Relaxed structures from a DFT study of SiH2 adsorbed on Si-terminated Mo3Si(110)

They can include metastable forms and reference structures, such as a clean host or a free molecule. Learned potentials proposed many of the starting structures, and made any amorphous part.

A slab (H2Mo48Si25), relaxed in rev-vdW-DF2 with the first 32 atoms held:
75
Lattice="11.9807 0 0 -3.9936 11.2955 0 0 0 22.5" pbc="T T F"
Si 5.99 0 6
Si 9.984 1.412 6
Si 1.997 2.824 6
Si 5.99 4.236 6
Si -1.997 5.648 6
Si 1.997 7.06 6
Si 5.99 8.472 6
Si -1.997 9.884 6
Mo 0.499 0.706 6.865
Mo 3.494 0.706 6.865
Mo -0.499 3.53 6.865
Mo 8.486 3.53 6.865
Mo 4.493 6.354 6.865
Mo 7.488 6.354 6.865
Mo 0.499 9.178 6.865
Mo 3.494 9.178 6.865
Mo 7.987 0.706 7.729
Mo 5.99 2.118 7.729
Mo 3.994 3.53 7.729
Mo 1.997 4.942 7.729
Mo 0 6.354 7.729
Mo -1.997 7.766 7.729
Mo 7.987 9.178 7.729
Mo 5.99 10.589 7.729
Mo 1.498 2.118 8.594
Mo 10.483 2.118 8.594
Mo 6.489 4.942 8.594
Mo 9.485 4.942 8.594
Mo 2.496 7.766 8.594
Mo 5.491 7.766 8.594
Mo -1.498 10.589 8.594
Mo 1.498 10.589 8.594
Si 0.008 0.009 9.426
Si 3.988 1.416 9.43
Si 7.987 2.839 9.441
Si -0.001 4.226 9.437
Si 4 5.652 9.433
Si 7.98 7.054 9.43
Si 0.018 8.482 9.442
Si 3.98 9.874 9.439
Mo 9.416 0.62 10.318
Mo 6.526 0.802 10.319
Mo 2.564 3.61 10.321
Mo 1.468 6.257 10.327
Mo -1.43 6.441 10.314
Mo -2.554 9.091 10.317
Mo 6.549 9.266 10.317
Mo 5.421 3.471 10.358
Mo 1.995 0.701 11.148
Mo -0.012 2.1 11.14
Mo 8.018 4.968 11.139
Mo 5.997 6.369 11.146
Mo 9.989 3.53 11.154
Mo 4.001 7.774 11.166
Mo 2.002 9.182 11.165
Mo 0.001 10.587 11.165
Mo 7.559 2.184 12.084
Mo 0.443 4.85 12.093
Mo 8.448 7.707 12.109
Mo -0.445 7.821 12.113
Mo 4.439 10.53 12.114
Mo 7.536 10.655 12.103
Mo 4.366 1.995 12.167
Mo 3.589 5.068 12.216
Si 6.033 0.071 12.706
Si 9.942 1.344 12.689
Si 1.984 2.88 12.677
Si 6.087 4.239 12.711
Si -1.938 5.715 12.688
Si 1.949 6.996 12.704
Si 6.041 8.541 12.687
Si -2.038 9.817 12.685
Si 4.369 3.476 14.136
H 3.494 4.939 14.05
H 4.507 3.561 15.621

A slab (H2Mo48Si25), relaxed in rev-vdW-DF2 with the first 32 atoms held:
75
Lattice="11.9807 0 0 -3.9936 11.2955 0 0 0 22.5" pbc="T T F"
Si 5.99 0 6
Si 9.984 1.412 6
Si 1.997 2.824 6
Si 5.99 4.236 6
Si -1.997 5.648 6
Si 1.997 7.06 6
Si 5.99 8.472 6
Si -1.997 9.884 6
Mo 0.499 0.706 6.865
Mo 3.494 0.706 6.865
Mo -0.499 3.53 6.865
Mo 8.486 3.53 6.865
Mo 4.493 6.354 6.865
Mo 7.488 6.354 6.865
Mo 0.499 9.178 6.865
Mo 3.494 9.178 6.865
Mo 7.987 0.706 7.729
Mo 5.99 2.118 7.729
Mo 3.994 3.53 7.729
Mo 1.997 4.942 7.729
Mo 0 6.354 7.729
Mo -1.997 7.766 7.729
Mo 7.987 9.178 7.729
Mo 5.99 10.589 7.729
Mo 1.498 2.118 8.594
Mo 10.483 2.118 8.594
Mo 6.489 4.942 8.594
Mo 9.485 4.942 8.594
Mo 2.496 7.766 8.594
Mo 5.491 7.766 8.594
Mo -1.498 10.589 8.594
Mo 1.498 10.589 8.594
Si 3.986 1.402 9.426
Si 8.001 2.833 9.439
Si -0.018 4.225 9.442
Si 4.001 5.654 9.43
Si 7.981 7.055 9.433
Si 0.001 8.482 9.437
Si 3.994 9.868 9.441
Si -3.988 11.292 9.43
Mo 9.449 0.61 10.319
Mo 6.559 0.791 10.318
Mo 5.432 3.441 10.317
Mo 2.554 3.616 10.317
Mo 1.431 6.266 10.314
Mo -1.468 6.45 10.327
Mo -2.564 9.098 10.321
Mo 6.561 9.236 10.359
Mo 1.999 0.712 11.147
Mo 5.984 6.338 11.145
Mo 3.963 7.739 11.139
Mo 0.013 10.607 11.14
Mo -0.001 2.12 11.165
Mo 9.979 3.525 11.165
Mo 7.98 4.933 11.166
Mo 1.992 9.178 11.154
Mo 4.445 2.052 12.103
Mo 7.542 2.177 12.114
Mo 0.445 4.886 12.113
Mo 3.534 5.001 12.108
Mo -0.443 7.856 12.093
Mo 4.422 10.523 12.084
Mo 8.393 7.64 12.214
Mo 7.616 10.711 12.167
Si 6.033 0.067 12.689
Si 9.942 1.34 12.706
Si 2.039 2.89 12.685
Si 5.941 4.165 12.687
Si -1.949 5.711 12.704
Si 1.938 6.992 12.688
Si 5.895 8.467 12.711
Si -1.984 9.828 12.677
H 8.486 7.77 14.046
Si 7.613 9.231 14.136
H 7.476 9.142 15.622

A slab (H2Mo48Si25), relaxed in rev-vdW-DF2 with the first 32 atoms held:
75
Lattice="11.9807 0 0 -3.9936 11.2955 0 0 0 22.5" pbc="T T F"
Si 5.99 0 6
Si 9.984 1.412 6
Si 1.997 2.824 6
Si 5.99 4.236 6
Si -1.997 5.648 6
Si 1.997 7.06 6
Si 5.99 8.472 6
Si -1.997 9.884 6
Mo 0.499 0.706 6.865
Mo 3.494 0.706 6.865
Mo -0.499 3.53 6.865
Mo 8.486 3.53 6.865
Mo 4.493 6.354 6.865
Mo 7.488 6.354 6.865
Mo 0.499 9.178 6.865
Mo 3.494 9.178 6.865
Mo 7.987 0.706 7.729
Mo 5.99 2.118 7.729
Mo 3.994 3.53 7.729
Mo 1.997 4.942 7.729
Mo 0 6.354 7.729
Mo -1.997 7.766 7.729
Mo 7.987 9.178 7.729
Mo 5.99 10.589 7.729
Mo 1.498 2.118 8.594
Mo 10.483 2.118 8.594
Mo 6.489 4.942 8.594
Mo 9.485 4.942 8.594
Mo 2.496 7.766 8.594
Mo 5.491 7.766 8.594
Mo -1.498 10.589 8.594
Mo 1.498 10.589 8.594
Si 0.01 0.015 9.437
Si 3.993 1.411 9.427
Si 7.992 2.84 9.437
Si -0.005 4.224 9.44
Si 4.007 5.658 9.437
Si 7.98 7.049 9.435
Si 0.011 8.486 9.437
Si 3.984 9.875 9.44
Mo 9.423 0.623 10.32
Mo 6.536 0.792 10.316
Mo 2.561 3.603 10.316
Mo 1.439 6.268 10.321
Mo -1.437 6.44 10.318
Mo -2.556 9.092 10.319
Mo 6.55 9.264 10.318
Mo 5.433 3.448 10.354
Mo 1.999 0.709 11.159
Mo 0.003 2.12 11.16
Mo 9.992 3.537 11.16
Mo 7.999 4.953 11.154
Mo 5.996 6.369 11.154
Mo 3.997 7.777 11.161
Mo 1.998 9.181 11.16
Mo 0.002 10.594 11.159
Mo 7.557 2.189 12.067
Mo 0.464 4.879 12.118
Mo 3.537 5.031 12.067
Mo 8.443 7.704 12.109
Mo -0.454 7.831 12.107
Mo 4.445 10.536 12.118
Mo 7.534 10.655 12.107
Mo 4.391 1.974 12.182
Si 6.04 0.064 12.7
Si 9.946 1.352 12.689
Si 2.04 2.892 12.7
Si 5.987 4.232 12.711
Si -1.943 5.716 12.688
Si 1.952 7.005 12.689
Si 6.036 8.545 12.688
Si -2.041 9.822 12.686
Si 5.017 2.854 14.441
H 6.13 2.353 15.318
H 4.175 3.734 15.322
